Relaxed point defects in Ga5SbAs4 (Cmc21)

Each is one defect in a periodic cell, named by the atoms that it adds and removes. Nearby atoms may have rearranged, and its site needn't be the most stable one. Unless it was free, the lattice is the bulk crystal's, which may come from another functional.

One Sb vacancy (As32Ga40Sb7, charge -4, atomic moments summing to 0.6 μB), loosely relaxed in r2SCAN:
79
Lattice="-8.1188 0 6.6906 -8.1188 0 -6.6906 2.0297 -17.5953 0" pbc="T T T"
Ga -6.165 -8.014 -5.808
As -6.081 -15.313 -4.097
As -8.077 -11.774 -4.075
As -4.104 -11.729 -4.057
Sb -9.965 -8.215 -4.087
As -8.009 -4.707 -4.079
As -10.132 -1.189 -4.097
As -6.083 -1.178 -4.095
Ga -7.43 -9.238 -3.64
Ga -4.778 -9.152 -3.56
Ga -6.019 -6.422 -3.462
Ga -8.111 -16.457 -3.262
Ga -4.055 -16.457 -3.257
Ga -6.078 -12.969 -3.279
Ga -8.094 -2.394 -3.269
Ga -4.064 -2.373 -3.26
Ga -10.104 -12.917 -3.25
Ga -10.097 -5.723 -3.239
Sb -8.072 -9.397 -0.943
Sb -4.077 -9.405 -0.905
As -6.083 -5.76 -0.856
As -12.171 -16.444 -0.753
As -8.115 -16.442 -0.755
As -0.005 -16.445 -0.756
As -6.086 -12.99 -0.757
As -2.039 -12.976 -0.752
As -8.113 -2.33 -0.754
As -4.059 -16.45 -0.749
As -10.15 -12.964 -0.749
Sb -12.351 -9.355 -0.671
Sb 0.136 -9.389 -0.725
As -14.21 -5.814 -0.68
As -10.15 -5.737 -0.748
As -2.017 -5.74 -0.749
As -12.176 -2.313 -0.75
As -4.06 -2.333 -0.746
Ga -10.15 -8.107 -0.026
Ga -2.024 -8.104 0.001
Ga -6.083 -8.042 0.045
Ga -14.208 -15.3 0.089
Ga -10.145 -15.274 0.089
Ga -6.088 -15.284 0.093
Ga -2.032 -15.28 0.088
Ga -8.105 -11.822 0.105
Ga -4.07 -11.824 0.124
Ga -8.076 -4.679 0.099
Ga -4.093 -4.685 0.102
Ga -12.198 -4.643 0.131
Ga 0.024 -4.633 0.133
Ga -14.206 -1.171 0.092
Ga -10.14 -1.175 0.085
Ga -6.088 -1.183 0.087
Ga -2.036 -1.175 0.089
Ga -0.008 -11.86 0.153
Ga -12.18 -11.843 0.17
As -10.161 -15.279 2.595
As -6.086 -15.289 2.598
As -2.015 -15.279 2.595
As -8.128 -11.853 2.591
As -4.06 -11.831 2.61
Sb -10.352 -8.205 2.578
Sb -6.115 -8.165 2.603
As -12.237 -4.675 2.609
As -8.107 -4.629 2.595
As -4.049 -4.64 2.598
As -10.158 -1.169 2.589
As -6.084 -1.166 2.595
Ga -8.127 -16.437 3.429
Ga -4.047 -16.434 3.433
Ga -10.21 -12.92 3.433
Ga -8.225 -9.509 3.383
Ga -4.011 -9.483 3.417
Ga -10.165 -5.723 3.449
Ga -8.122 -2.323 3.432
Ga -4.049 -2.334 3.434
Ga -6.089 -12.956 3.462
Ga -6.083 -5.709 3.56
As -8.121 -2.304 5.937
As -6.089 -12.995 5.953

One Ga vacancy (As32Ga39Sb8, charge -3), relaxed in r2SCAN:
79
Lattice="-8.1188 0 6.6906 -8.1188 0 -6.6906 2.0297 -17.5953 0" pbc="T T T"
As -6.09 -15.294 -4.089
As -8.119 -11.852 -4.07
As -4.062 -11.851 -4.073
Sb -10.148 -8.18 -4.133
Sb -6.092 -8.145 -4.122
As -8.119 -4.605 -4.078
As -10.155 -1.156 -4.089
As -6.088 -1.156 -4.088
Ga -8.121 -16.436 -3.246
Ga -4.058 -16.435 -3.247
Ga -10.165 -12.961 -3.229
Ga -6.089 -12.976 -3.213
Ga -8.123 -9.518 -3.225
Ga -4.064 -9.52 -3.222
Ga -10.163 -5.714 -3.201
Ga -8.123 -2.302 -3.24
Ga -4.055 -2.306 -3.239
Ga -6.091 -5.689 -3.104
Sb -12.166 -9.431 -0.806
Sb -0.011 -9.43 -0.805
As -12.176 -16.45 -0.746
As -8.115 -16.444 -0.745
As -4.061 -16.442 -0.744
As -0.002 -16.447 -0.746
As -10.145 -12.984 -0.739
As -6.093 -12.988 -0.731
As -2.03 -12.983 -0.74
Sb -7.764 -9.283 -0.655
Sb -4.41 -9.288 -0.651
As -6.09 -5.965 -0.672
As -10.134 -5.752 -0.724
As -14.205 -5.716 -0.746
As -2.043 -5.75 -0.725
As -12.176 -2.306 -0.738
As -8.115 -2.312 -0.74
As -4.068 -2.318 -0.738
Ga -10.036 -8.148 -0.06
Ga -2.141 -8.146 -0.065
Ga -14.206 -8.055 0.004
Ga -14.208 -15.304 0.099
Ga -10.144 -15.292 0.097
Ga -6.09 -15.285 0.098
Ga -2.032 -15.29 0.098
Ga -12.181 -11.879 0.145
Ga 0.007 -11.88 0.148
Ga -8.128 -11.776 0.093
Ga -4.053 -11.781 0.083
Ga -8.03 -4.669 0.078
Ga -4.15 -4.674 0.085
Ga -12.162 -4.634 0.127
Ga -0.012 -4.637 0.126
Ga -14.211 -1.172 0.102
Ga -10.141 -1.171 0.101
Ga -6.089 -1.166 0.095
Ga -2.04 -1.173 0.1
Sb -6.093 -8.134 2.198
As -10.146 -15.296 2.6
As -6.088 -15.297 2.602
As -2.033 -15.291 2.601
As -8.12 -11.85 2.589
As -4.06 -11.846 2.579
Sb -10.159 -8.182 2.561
As -12.178 -4.607 2.613
As -8.097 -4.617 2.595
As -4.08 -4.614 2.601
As -10.144 -1.159 2.603
As -6.09 -1.16 2.603
Ga -8.015 -9.474 3.301
Ga -4.17 -9.473 3.299
Ga -8.116 -16.439 3.444
Ga -4.058 -16.44 3.442
Ga -6.085 -12.963 3.437
Ga -8.116 -2.326 3.446
Ga -4.06 -2.322 3.447
Ga -10.135 -12.967 3.461
Ga -6.089 -5.823 3.477
Ga -10.132 -5.716 3.49
As -6.087 -13 5.945
As -8.124 -2.309 5.95

One Ga vacancy (As32Ga39Sb8, charge -2, atomic moments summing to 0.6 μB), relaxed in r2SCAN:
79
Lattice="-8.1188 0 6.6906 -8.1188 0 -6.6906 2.0297 -17.5953 0" pbc="T T T"
As -6.089 -15.301 -4.091
As -8.114 -11.864 -4.077
As -4.063 -11.86 -4.075
Sb -10.17 -8.186 -4.108
Sb -6.099 -8.122 -4.129
As -8.116 -4.598 -4.08
As -10.156 -1.154 -4.088
As -6.089 -1.156 -4.092
Ga -8.112 -9.534 -3.256
Ga -4.087 -9.526 -3.258
Ga -8.121 -16.437 -3.242
Ga -4.056 -16.436 -3.246
Ga -10.156 -12.968 -3.223
Ga -6.087 -12.989 -3.213
Ga -10.161 -5.703 -3.209
Ga -8.123 -2.292 -3.236
Ga -4.056 -2.299 -3.24
Ga -6.089 -5.664 -3.094
Sb -12.111 -9.417 -0.783
Sb -0.069 -9.416 -0.796
As -14.211 -5.712 -0.762
As -12.174 -16.448 -0.746
As -8.125 -16.45 -0.744
As -4.053 -16.449 -0.746
As -0.001 -16.439 -0.742
As -10.139 -12.986 -0.734
As -6.09 -13.026 -0.729
As -2.037 -12.983 -0.734
Sb -7.728 -9.339 -0.69
Sb -4.444 -9.34 -0.682
As -6.092 -5.939 -0.675
As -10.106 -5.721 -0.734
As -2.075 -5.723 -0.736
As -12.179 -2.315 -0.743
As -8.125 -2.293 -0.739
As -4.058 -2.299 -0.742
Ga -14.214 -8.053 -0.018
Ga -9.98 -8.085 -0.029
Ga -2.198 -8.085 -0.023
Ga -14.205 -15.304 0.099
Ga -10.144 -15.298 0.107
Ga -6.088 -15.323 0.099
Ga -2.034 -15.294 0.104
Ga -12.174 -11.879 0.145
Ga 0.001 -11.877 0.145
Ga -8.105 -11.825 0.098
Ga -4.074 -11.828 0.103
Ga -12.164 -4.641 0.123
Ga -8.013 -4.635 0.079
Ga -4.17 -4.639 0.081
Ga -0.022 -4.639 0.125
Ga -14.209 -1.175 0.102
Ga -10.154 -1.171 0.107
Ga -6.087 -1.171 0.095
Ga -2.035 -1.167 0.106
Sb -6.079 -8.14 2.182
As -10.145 -15.29 2.607
As -6.088 -15.303 2.601
As -2.032 -15.292 2.605
As -8.113 -11.859 2.582
As -4.061 -11.859 2.586
Sb -10.136 -8.187 2.579
As -12.18 -4.604 2.609
As -8.095 -4.612 2.59
As -4.079 -4.611 2.591
As -10.144 -1.157 2.605
As -6.089 -1.16 2.599
Ga -7.996 -9.497 3.308
Ga -4.185 -9.501 3.325
Ga -4.058 -16.442 3.444
Ga -6.085 -12.975 3.443
Ga -8.114 -2.318 3.448
Ga -4.061 -2.318 3.445
Ga -8.116 -16.438 3.451
Ga -10.135 -12.964 3.468
Ga -6.085 -5.818 3.459
Ga -10.13 -5.705 3.481
As -6.087 -12.99 5.946
As -8.124 -2.31 5.95

One interstitial As atom (As33Ga40Sb8, charge +1), relaxed in r2SCAN:
81
Lattice="-8.1188 0 6.6906 -8.1188 0 -6.6906 2.0297 -17.5953 0" pbc="T T T"
As -4.087 -12.656 -4.328
As -6.13 -15.348 -4.088
As -8.133 -11.834 -4.125
Sb -10.156 -8.128 -4.093
Sb -6.206 -7.985 -4.118
As -8.118 -4.521 -4.07
As -10.163 -1.177 -4.098
As -6.09 -1.132 -4.093
Ga -4.009 -9.01 -3.418
Ga -8.133 -16.492 -3.251
Ga -4.049 -16.431 -3.259
Ga -10.125 -13.04 -3.335
Ga -8.114 -9.525 -3.325
Ga -6.228 -13.046 -3.203
Ga -10.14 -5.627 -3.206
Ga -8.121 -2.232 -3.228
Ga -4.063 -2.242 -3.232
Ga -6.11 -5.574 -3.142
As -10.059 -13.112 -0.865
Sb -4.065 -9.465 -0.867
As -8.09 -16.488 -0.771
As -0.005 -16.486 -0.767
As -4.06 -16.424 -0.773
As -2.031 -13.033 -0.761
Sb -0.04 -9.407 -0.79
As -10.143 -5.609 -0.753
As -12.184 -16.417 -0.75
As -6.134 -13.005 -0.738
Sb -8.163 -9.404 -0.744
As -14.201 -5.674 -0.739
As -6.083 -5.715 -0.69
As -2.025 -5.667 -0.688
As -12.188 -2.257 -0.73
As -8.097 -2.267 -0.744
As -4.072 -2.274 -0.741
Sb -12.22 -9.437 -0.626
Ga -12.212 -12.38 -0.064
Ga -6.062 -8.073 0
Ga -14.283 -7.982 0.005
Ga -2.092 -8.031 -0.02
Ga -10.16 -7.908 -0.004
Ga -14.248 -15.356 0.112
Ga -10.102 -15.386 0.09
Ga -6.092 -15.328 0.083
Ga -2.021 -15.346 0.079
Ga -8.167 -11.879 0.138
Ga -4.072 -11.924 0.077
Ga -0.03 -11.865 0.116
Ga -8.096 -4.556 0.139
Ga -4.069 -4.563 0.143
Ga 0.018 -4.558 0.148
Ga -12.183 -4.55 0.138
Ga -10.131 -1.179 0.113
Ga -2.038 -1.177 0.112
Ga -14.212 -1.126 0.114
Ga -6.085 -1.123 0.105
As -11.199 -10.547 1.67
As -10.056 -15.449 2.582
As -6.082 -15.336 2.565
As -2.007 -15.339 2.557
As -8.172 -11.864 2.585
As -4.059 -11.913 2.565
Sb -6.032 -8.192 2.626
Sb -9.963 -7.795 2.595
As -4.06 -4.564 2.614
As -12.18 -4.54 2.627
As -8.026 -4.491 2.614
As -10.106 -1.219 2.594
As -6.053 -1.1 2.597
Ga -8.148 -9.51 3.316
Ga -8.051 -16.541 3.441
Ga -4.041 -16.405 3.448
Ga -6.133 -13.023 3.359
Ga -3.995 -9.617 3.377
Ga -10.05 -13.189 3.464
Ga -6.064 -5.687 3.496
Ga -4.065 -2.268 3.473
Ga -8.039 -2.225 3.472
Ga -10.073 -5.413 3.563
As -6.238 -13.084 5.834
As -8.108 -2.265 5.954

One interstitial As atom (As33Ga40Sb8, charge +3), loosely relaxed in r2SCAN:
81
Lattice="-8.1188 0 6.6906 -8.1188 0 -6.6906 2.0297 -17.5953 0" pbc="T T T"
As -6.095 -15.341 -4.098
As -8.137 -11.933 -4.084
As -4.066 -11.904 -4.099
Sb -10.17 -8.11 -4.125
As -8.136 -4.566 -4.092
As -10.159 -1.158 -4.09
As -6.102 -1.159 -4.091
Sb -6.137 -8.145 -4.038
Ga -8.197 -9.605 -3.429
Ga -6.106 -13.053 -3.254
Ga -4.12 -9.573 -3.326
Ga -8.128 -16.455 -3.235
Ga -4.067 -16.461 -3.232
Ga -10.16 -13.058 -3.247
Ga -6.133 -5.658 -3.168
Ga -10.166 -5.624 -3.236
Ga -8.129 -2.26 -3.235
Ga -4.074 -2.247 -3.217
As -12.182 -16.435 -0.755
As -8.127 -16.433 -0.752
As -6.007 -13.097 -0.781
As -10.158 -13.029 -0.76
As -2.034 -13.023 -0.754
Sb -12.268 -9.442 -0.781
Sb -8.052 -9.444 -0.796
As -2.041 -5.718 -0.755
As -10.167 -5.489 -0.771
As -4.045 -16.463 -0.749
As -0.025 -16.469 -0.747
Sb -4.088 -9.472 -0.745
Sb 0.001 -9.482 -0.746
As -14.223 -5.675 -0.718
As -6.114 -5.681 -0.717
As -4.066 -2.287 -0.739
As -12.192 -2.238 -0.748
As -8.126 -2.232 -0.749
Ga -10.167 -7.789 -0.174
Ga -2.04 -8.047 -0.029
Ga -14.232 -15.39 0.11
Ga -10.155 -15.356 0.139
Ga -6.077 -15.394 0.115
Ga -2.034 -15.331 0.112
Ga -12.295 -12.074 0.12
Ga -8.009 -12.092 0.11
Ga -4.042 -11.946 0.147
Ga -14.287 -7.968 0.079
Ga -6.042 -7.971 0.089
Ga -4.069 -4.576 0.109
Ga -0.022 -4.559 0.116
Ga -12.247 -4.505 0.144
Ga -8.089 -4.502 0.144
Ga -6.084 -1.159 0.116
Ga -2.046 -1.167 0.12
Ga -14.22 -1.141 0.115
Ga -10.16 -1.137 0.119
Ga -0.027 -11.953 0.153
As -10.139 -10.217 0.828
As -10.159 -15.34 2.612
As -6.102 -15.343 2.595
As -2.035 -15.344 2.597
As -8.13 -11.911 2.587
As -4.06 -11.924 2.601
Sb -10.163 -8.145 2.607
As -12.236 -4.564 2.61
As -8.093 -4.551 2.611
As -4.076 -4.565 2.595
As -10.165 -1.161 2.599
As -6.097 -1.153 2.6
Sb -6.086 -8.144 2.662
Ga -4.022 -9.601 3.282
Ga -6.08 -13.052 3.438
Ga -8.095 -9.582 3.366
Ga -8.13 -16.461 3.463
Ga -4.062 -16.449 3.451
Ga -10.157 -13.05 3.456
Ga -6.08 -5.651 3.523
Ga -10.159 -5.475 3.49
Ga -4.07 -2.258 3.455
Ga -8.128 -2.234 3.473
As -6.178 -13.09 5.912
As -8.13 -2.264 5.952

One interstitial As atom (As33Ga40Sb8, charge -1), loosely relaxed in r2SCAN:
81
Lattice="-8.1188 0 6.6906 -8.1188 0 -6.6906 2.0297 -17.5953 0" pbc="T T T"
As -8.134 -4.587 -4.156
As -6.131 -15.408 -4.07
As -8.081 -11.915 -4.061
Sb -10.077 -8.165 -4.12
Sb -5.882 -8.154 -4.138
As -10.19 -1.221 -4.089
As -6.141 -1.13 -4.089
As -4.147 -12.061 -4
Ga -7.963 -9.543 -3.403
Ga -10.202 -5.631 -3.353
Ga -3.957 -9.706 -3.263
Ga -8.144 -16.523 -3.22
Ga -4.077 -16.452 -3.218
Ga -6.145 -13.148 -3.175
Ga -10.109 -13.007 -3.182
Ga -6.15 -5.706 -3.202
Ga -8.137 -2.305 -3.243
Ga -4.118 -2.22 -3.244
As -10.216 -5.549 -0.924
Sb -12.178 -9.466 -0.764
Sb -8.184 -9.461 -0.822
As -14.25 -5.724 -0.779
As -8.128 -2.268 -0.751
As -4.09 -2.278 -0.759
As -8.121 -16.456 -0.732
As -0.003 -16.46 -0.729
As -12.173 -16.438 -0.73
As -4.056 -16.438 -0.731
As -10.135 -13.012 -0.69
As -6.095 -13.044 -0.703
As -2.013 -13.034 -0.73
Sb -4.105 -9.462 -0.715
Sb -0.04 -9.475 -0.726
As -6.169 -5.732 -0.735
As -2.095 -5.681 -0.735
As -12.223 -2.262 -0.747
Ga -10.217 -7.866 -0.21
Ga -14.217 -8.064 -0.037
Ga -6.181 -8.078 0.019
Ga -2.073 -8.033 -0.022
Ga -14.213 -15.335 0.134
Ga -10.142 -15.324 0.131
Ga -6.086 -15.34 0.141
Ga -2.023 -15.325 0.132
Ga -12.24 -4.567 0.084
Ga -8.186 -4.574 0.124
Ga -4.145 -4.584 0.089
Ga -0.022 -4.581 0.064
Ga -10.167 -1.164 0.104
Ga -2.054 -1.173 0.113
Ga -14.234 -1.134 0.119
Ga -6.101 -1.145 0.104
Ga -4.042 -11.956 0.164
Ga 0.014 -11.955 0.171
Ga -12.164 -11.926 0.238
Ga -8.106 -11.909 0.216
Sb -9.349 -7.324 2.139
As -10.084 -9.775 2.186
As -4.163 -4.613 2.539
As -6.025 -15.462 2.625
As -10.152 -15.375 2.62
As -2 -15.319 2.628
As -4.013 -11.936 2.63
Sb -6.176 -8.268 2.609
As -12.323 -4.482 2.579
As -8.167 -4.461 2.618
As -10.175 -1.163 2.594
As -6.055 -1.158 2.593
As -7.949 -12.221 2.663
Ga -4.03 -9.567 3.322
Ga -8.058 -9.938 3.445
Ga -6.186 -5.732 3.446
Ga -8.119 -16.476 3.47
Ga -3.987 -16.495 3.476
Ga -5.932 -13.208 3.511
Ga -10.134 -13.078 3.473
Ga -10.328 -5.467 3.524
Ga -4.093 -2.345 3.453
Ga -8.104 -2.194 3.455
As -8.133 -2.259 5.939
As -6.055 -13.041 5.983

One interstitial As atom (As33Ga40Sb8, charge -3), loosely relaxed in r2SCAN:
81
Lattice="-8.1188 0 6.6906 -8.1188 0 -6.6906 2.0297 -17.5953 0" pbc="T T T"
Sb -6.011 -8.229 -4.196
As -6.197 -15.414 -4.08
As -8.147 -11.874 -4.124
As -8.048 -4.597 -4.077
As -10.177 -1.242 -4.1
As -6.137 -1.066 -4.102
As -4.302 -12.212 -3.967
Ga -3.975 -9.77 -3.508
Ga -8.153 -9.503 -3.443
Ga -4.085 -16.372 -3.251
Ga -4.134 -2.182 -3.251
Ga -8.172 -16.55 -3.235
Ga -10.144 -12.977 -3.242
Ga -10.129 -5.686 -3.217
Ga -5.997 -5.75 -3.238
Ga -8.101 -2.287 -3.243
Ga -6.303 -13.176 -3.128
Sb -4.031 -9.489 -0.895
Sb -0.051 -9.457 -0.895
Sb -12.178 -9.446 -0.855
As 0.003 -16.452 -0.75
As -4.065 -16.417 -0.756
As -10.125 -13.042 -0.759
As -2.021 -13.028 -0.768
Sb -8.189 -9.42 -0.836
As -10.134 -5.761 -0.752
As -14.202 -5.718 -0.764
As -6.057 -5.735 -0.774
As -8.1 -2.279 -0.753
As -4.079 -2.26 -0.752
As -8.115 -16.483 -0.743
As -12.177 -16.427 -0.736
As -6.176 -13.041 -0.676
As -2.003 -5.566 -0.721
As -12.188 -2.29 -0.745
Ga -14.23 -8.086 -0.104
Ga -6.089 -8.106 -0.117
Ga -2.042 -7.984 -0.141
Ga -14.224 -15.295 0.119
Ga -10.13 -15.327 0.098
Ga -6.097 -15.328 0.139
Ga -2.024 -15.313 0.103
Ga -4.072 -11.952 0.108
Ga 0.029 -11.931 0.092
Ga -12.137 -4.606 0.09
Ga -8.117 -4.606 0.059
Ga -4.076 -4.567 0.134
Ga -10.146 -1.178 0.111
Ga -2.03 -1.16 0.096
Ga -14.202 -1.123 0.103
Ga -6.087 -1.119 0.098
Ga 0.051 -4.56 0.154
Ga -12.058 -11.882 0.292
Ga -8.178 -11.872 0.265
Ga -10.199 -8.114 0.27
As -10.27 -10.328 1.671
Sb -6.283 -8.22 2.483
Sb -2.111 -8.136 2.468
As -7.987 -4.427 2.544
As -6.047 -15.417 2.615
As -10.133 -15.326 2.587
As -2.012 -15.304 2.597
As -4.069 -11.934 2.577
As -4.082 -4.627 2.601
As -12.21 -4.428 2.58
As -10.148 -1.167 2.606
As -6.023 -1.105 2.593
As -7.971 -11.989 2.725
Sb -10.362 -7.51 2.807
Ga -4.177 -9.563 3.243
Ga -8.515 -9.455 3.184
Ga -8.122 -16.463 3.442
Ga -10.145 -12.978 3.406
Ga -8.048 -2.19 3.446
Ga -4.003 -16.436 3.468
Ga -6.022 -13.148 3.506
Ga -6.113 -5.761 3.453
Ga -10.067 -5.163 3.544
Ga -4.083 -2.344 3.453
As -8.096 -2.263 5.943
As -6.002 -13.014 5.978

One interstitial As atom (As33Ga40Sb8, charge +2, atomic moments summing to 0.6 μB), loosely relaxed in r2SCAN:
81
Lattice="-8.1188 0 6.6906 -8.1188 0 -6.6906 2.0297 -17.5953 0" pbc="T T T"
As -6.1 -15.325 -4.11
As -8.139 -11.912 -4.096
As -4.057 -11.89 -4.117
Sb -10.167 -8.102 -4.112
As -8.116 -4.563 -4.076
As -10.156 -1.167 -4.09
As -6.111 -1.145 -4.088
Sb -6.135 -8.148 -4.032
Ga -8.196 -9.589 -3.39
Ga -4.069 -9.533 -3.367
Ga -10.154 -13.085 -3.297
Ga -6.106 -13.031 -3.265
Ga -8.125 -16.461 -3.249
Ga -4.069 -16.442 -3.249
Ga -6.109 -5.656 -3.157
Ga -10.165 -5.609 -3.234
Ga -8.125 -2.264 -3.22
Ga -4.085 -2.246 -3.22
As -12.204 -16.453 -0.762
As -8.114 -16.471 -0.762
As -4.057 -16.454 -0.766
As -0.019 -16.473 -0.764
As -10.155 -13.137 -0.826
As -6.025 -13.072 -0.786
As -2.032 -13.025 -0.76
Sb -4.07 -9.46 -0.772
Sb -0.014 -9.455 -0.774
Sb -12.214 -9.427 -0.762
Sb -8.097 -9.421 -0.77
As -10.168 -5.499 -0.782
As -14.217 -5.688 -0.7
As -6.106 -5.704 -0.701
As -2.046 -5.677 -0.688
As -8.116 -2.26 -0.733
As -4.078 -2.282 -0.734
As -12.207 -2.242 -0.733
Ga -2.044 -8.021 -0.015
Ga -10.159 -7.763 -0.023
Ga -14.239 -15.368 0.097
Ga -10.155 -15.412 0.104
Ga -6.086 -15.375 0.099
Ga -2.034 -15.343 0.081
Ga -12.232 -12.098 0.085
Ga -8.076 -12.105 0.081
Ga -4.042 -11.926 0.133
Ga -0.029 -11.919 0.138
Ga -14.281 -7.997 0.082
Ga -6.031 -8.005 0.099
Ga -4.086 -4.566 0.15
Ga -0.008 -4.562 0.146
Ga -10.154 -1.169 0.12
Ga -2.046 -1.173 0.116
Ga -14.239 -1.147 0.119
Ga -6.092 -1.147 0.116
Ga -12.231 -4.517 0.16
Ga -8.096 -4.538 0.159
As -10.139 -10.351 0.799
As -2.035 -15.366 2.56
As -10.156 -15.337 2.587
As -6.107 -15.33 2.582
As -8.137 -11.89 2.574
As -4.054 -11.917 2.589
Sb -10.161 -8.031 2.625
As -12.213 -4.553 2.633
As -8.117 -4.56 2.63
As -4.093 -4.551 2.619
As -10.163 -1.168 2.601
As -6.103 -1.145 2.601
Sb -6.068 -8.146 2.674
Ga -4.007 -9.598 3.312
Ga -8.135 -9.534 3.324
Ga -8.131 -16.463 3.444
Ga -4.07 -16.443 3.442
Ga -10.155 -13.042 3.445
Ga -6.085 -13.034 3.427
Ga -6.097 -5.647 3.537
Ga -8.124 -2.253 3.469
Ga -4.076 -2.249 3.47
Ga -10.164 -5.536 3.56
As -6.17 -13.064 5.906
As -8.133 -2.278 5.953

One interstitial Sb atom (As32Ga40Sb9, charge +1), relaxed in r2SCAN:
81
Lattice="-8.1188 0 6.6906 -8.1188 0 -6.6906 2.0297 -17.5953 0" pbc="T T T"
As -4.105 -12.875 -4.39
As -6.154 -15.378 -4.08
As -8.118 -11.83 -4.131
Sb -10.147 -8.111 -4.089
Sb -6.198 -7.991 -4.12
As -8.126 -4.509 -4.069
As -10.168 -1.188 -4.099
As -6.084 -1.132 -4.096
Ga -4.051 -16.434 -3.261
Ga -10.106 -13.039 -3.347
Ga -8.114 -9.521 -3.329
Ga -4.021 -8.985 -3.324
Ga -8.149 -16.513 -3.244
Ga -6.223 -13.062 -3.209
Ga -10.147 -5.615 -3.201
Ga -6.123 -5.577 -3.151
Ga -8.117 -2.222 -3.227
Ga -4.063 -2.238 -3.228
As -10.06 -13.115 -0.88
As -8.091 -16.488 -0.768
As -0.005 -16.494 -0.771
As -4.053 -16.424 -0.776
As -2.037 -13.027 -0.763
Sb -4.08 -9.437 -0.802
Sb -0.053 -9.401 -0.788
As -12.179 -16.412 -0.745
As -6.13 -13.012 -0.745
Sb -12.247 -9.43 -0.692
Sb -8.165 -9.398 -0.748
As -14.21 -5.665 -0.73
As -6.093 -5.701 -0.699
As -2.032 -5.654 -0.689
As -10.154 -5.599 -0.749
As -12.185 -2.251 -0.73
As -8.092 -2.259 -0.743
As -4.072 -2.272 -0.739
Ga -12.24 -12.366 -0.125
Ga -14.285 -7.979 0
Ga -6.091 -8.045 0.017
Ga -2.088 -8.011 -0.005
Ga -10.182 -7.909 -0.011
Ga -14.251 -15.378 0.124
Ga -10.099 -15.378 0.094
Ga -6.086 -15.334 0.078
Ga -2.017 -15.346 0.072
Ga -8.162 -11.88 0.129
Ga -4.079 -11.925 0.077
Ga -0.032 -11.861 0.111
Ga -4.078 -4.559 0.146
Ga -12.191 -4.54 0.142
Ga -8.103 -4.548 0.136
Ga -10.126 -1.177 0.115
Ga -2.037 -1.178 0.113
Ga -14.207 -1.121 0.113
Ga -6.079 -1.118 0.11
Ga 0.01 -4.551 0.151
Sb -11.063 -10.607 1.714
As -2 -15.337 2.549
As -10.04 -15.469 2.584
As -6.071 -15.343 2.56
As -8.144 -11.866 2.587
As -4.047 -11.912 2.561
Sb -6.044 -8.173 2.627
Sb -9.982 -7.756 2.613
As -4.071 -4.564 2.617
As -12.193 -4.532 2.627
As -8.023 -4.476 2.612
As -10.102 -1.225 2.594
As -6.047 -1.091 2.6
Ga -4 -9.6 3.339
Ga -8.149 -9.492 3.321
Ga -8.038 -16.551 3.439
Ga -6.11 -13.036 3.363
Ga -4.029 -16.397 3.452
Ga -10.029 -13.212 3.469
Ga -6.074 -5.676 3.508
Ga -4.068 -2.27 3.474
Ga -8.032 -2.215 3.473
Ga -10.075 -5.37 3.567
As -6.261 -13.111 5.83
As -8.105 -2.259 5.955

One interstitial Sb atom (As32Ga40Sb9, charge +3), loosely relaxed in r2SCAN:
81
Lattice="-8.1188 0 6.6906 -8.1188 0 -6.6906 2.0297 -17.5953 0" pbc="T T T"
As -6.087 -15.376 -4.104
As -8.129 -11.933 -4.092
As -4.074 -11.931 -4.095
Sb -10.153 -8.128 -4.125
Sb -6.121 -8.149 -4.07
As -8.117 -4.58 -4.084
As -10.151 -1.183 -4.089
As -6.097 -1.176 -4.091
Ga -8.165 -9.601 -3.426
Ga -10.149 -13.068 -3.254
Ga -6.135 -13.098 -3.26
Ga -4.111 -9.555 -3.313
Ga -8.123 -16.484 -3.235
Ga -4.056 -16.484 -3.229
Ga -6.111 -5.672 -3.168
Ga -10.152 -5.642 -3.233
Ga -8.12 -2.277 -3.224
Ga -4.071 -2.264 -3.215
As -12.176 -16.465 -0.753
As -8.12 -16.472 -0.754
As -10.145 -13.067 -0.76
As -5.964 -13.138 -0.793
Sb -12.255 -9.44 -0.808
Sb -8.038 -9.44 -0.812
As -10.155 -5.553 -0.773
As -4.034 -16.487 -0.748
As -0.019 -16.493 -0.749
As -2.026 -13.053 -0.739
Sb -4.064 -9.481 -0.736
Sb 0.003 -9.483 -0.74
As -14.216 -5.692 -0.718
As -6.1 -5.703 -0.72
As -2.032 -5.712 -0.72
As -12.186 -2.272 -0.742
As -8.111 -2.262 -0.739
As -4.059 -2.308 -0.734
Ga -10.148 -7.843 -0.115
Ga -14.26 -7.995 0.045
Ga -2.029 -8.049 -0.026
Ga -14.227 -15.426 0.108
Ga -10.146 -15.392 0.134
Ga -6.071 -15.433 0.107
Ga -2.025 -15.363 0.12
Ga -12.345 -12.095 0.063
Ga -7.942 -12.098 0.064
Ga -4.023 -11.952 0.148
Ga -0.03 -11.953 0.145
Ga -6.037 -8.001 0.058
Ga -4.069 -4.592 0.128
Ga -0.005 -4.571 0.131
Ga -12.219 -4.547 0.138
Ga -8.094 -4.543 0.134
Ga -14.21 -1.172 0.116
Ga -10.153 -1.177 0.121
Ga -6.073 -1.18 0.12
Ga -2.039 -1.186 0.122
Sb -10.14 -10.446 1.033
As -10.146 -15.371 2.609
As -6.091 -15.38 2.585
As -2.027 -15.36 2.603
As -8.105 -11.935 2.598
As -4.05 -11.926 2.6
Sb -10.147 -8.06 2.648
Sb -6.072 -8.139 2.629
As -12.22 -4.572 2.609
As -8.088 -4.569 2.606
As -4.068 -4.579 2.604
As -10.155 -1.186 2.602
As -6.087 -1.176 2.602
Ga -4.025 -9.593 3.272
Ga -6.04 -13.1 3.428
Ga -8.071 -9.558 3.378
Ga -8.118 -16.491 3.464
Ga -4.05 -16.479 3.454
Ga -10.148 -13.094 3.478
Ga -6.074 -5.659 3.525
Ga -10.15 -5.449 3.541
Ga -8.116 -2.261 3.474
Ga -4.061 -2.277 3.464
As -6.209 -13.133 5.893
As -8.123 -2.282 5.954
